Relaxed structures: Pd3Te4

Films of Pd3Te4 with (10-11) faces were cut to different thicknesses. Each has the bulk's composition, and bare surfaces. The in-plane lattice was held at the bulk's, and all atoms relaxed.

Pd3Te4 (R-3m), relaxed in PBEsol (Quantum ESPRESSO):
{"group": "R-3m", "cell": {"a": 4.032, "c": 34.091}, "sites": [["Pd", "3a", 0, 0, 0], ["Pd", "6c", 0, 0, 0.1472], ["Te", "6c", 0, 0, 0.2933], ["Te", "6c", 0, 0, 0.4447]]}

The (10-11) surface of Pd3Te4 (R-3m), 3.5 Å film, relaxed in r2SCAN (VASP):
7
Lattice="12.0621 0.044 0 -0.6918 3.9824 0 0 0 16.1057" pbc="T T F"
Te 4.163 0.723 7.238
Te 10.263 3.834 7.276
Pd 7.055 1.225 7.928
Pd 0.008 2.053 8.053
Pd 5.023 2.924 8.178
Te 1.815 0.315 8.83
Te 7.914 3.426 8.868

The (10-11) surface of Pd3Te4 (R-3m), 3.5 Å film, relaxed in PBEsol (Quantum ESPRESSO):
7
Lattice="11.5969 -0.0318 0 -0.6901 3.9726 0 0 0 16.1057" pbc="T T F"
Te 4.007 0.696 7.123
Te 9.803 3.749 7.282
Pd 6.784 1.178 7.961
Pd -0.006 2.045 8.053
Pd 4.802 2.88 8.145
Te 1.783 0.31 8.823
Te 7.579 3.363 8.983

The (10-11) surface of Pd3Te4 (R-3m), 10.5 Å film, relaxed in r2SCAN (VASP):
21
Lattice="12.0621 0.044 0 -0.6918 3.9824 0 0 0 23.0814" pbc="T T F"
Te 3.65 0.634 6.565
Te 9.597 3.718 7.209
Pd 11.5 1.998 7.899
Pd 4.218 2.784 7.869
Te 1.447 0.251 8.339
Pd 6.114 1.062 8.645
Te 7.317 3.322 9.02
Te 4.019 2.749 10.484
Te 11.017 1.914 10.622
Pd 5.686 0.988 11.398
Pd 0.707 0.123 11.541
Pd 7.099 3.284 11.683
Te 1.767 2.358 12.46
Te 8.765 1.523 12.598
Te 5.467 0.95 14.062
Pd 6.67 3.21 14.437
Te 11.337 4.021 14.743
Pd 8.567 1.488 15.212
Pd 1.284 2.274 15.182
Te 3.188 0.554 15.872
Te 9.134 3.638 16.517

The (10-11) surface of Pd3Te4 (R-3m), 10.5 Å film, relaxed in PBEsol (Quantum ESPRESSO):
21
Lattice="11.5969 -0.0318 0 -0.6901 3.9726 0 0 0 23.0814" pbc="T T F"
Te 3.881 0.674 6.58
Te 9.71 3.733 7.154
Pd 4.562 2.839 7.822
Pd -0.098 2.029 7.998
Te 1.831 0.318 8.595
Pd 6.326 1.099 8.641
Te 7.47 3.344 9.294
Te 3.852 2.715 10.355
Te 10.569 1.836 10.557
Pd 5.538 0.962 11.229
Pd 0.679 0.118 11.541
Pd 6.727 3.215 11.853
Te 1.695 2.341 12.524
Te 8.413 1.461 12.727
Te 4.795 0.833 13.788
Pd 5.938 3.078 14.441
Te 10.434 3.859 14.487
Pd 0.766 2.179 15.084
Pd 7.703 1.338 15.259
Te 2.555 0.444 15.928
Te 8.384 3.503 16.501
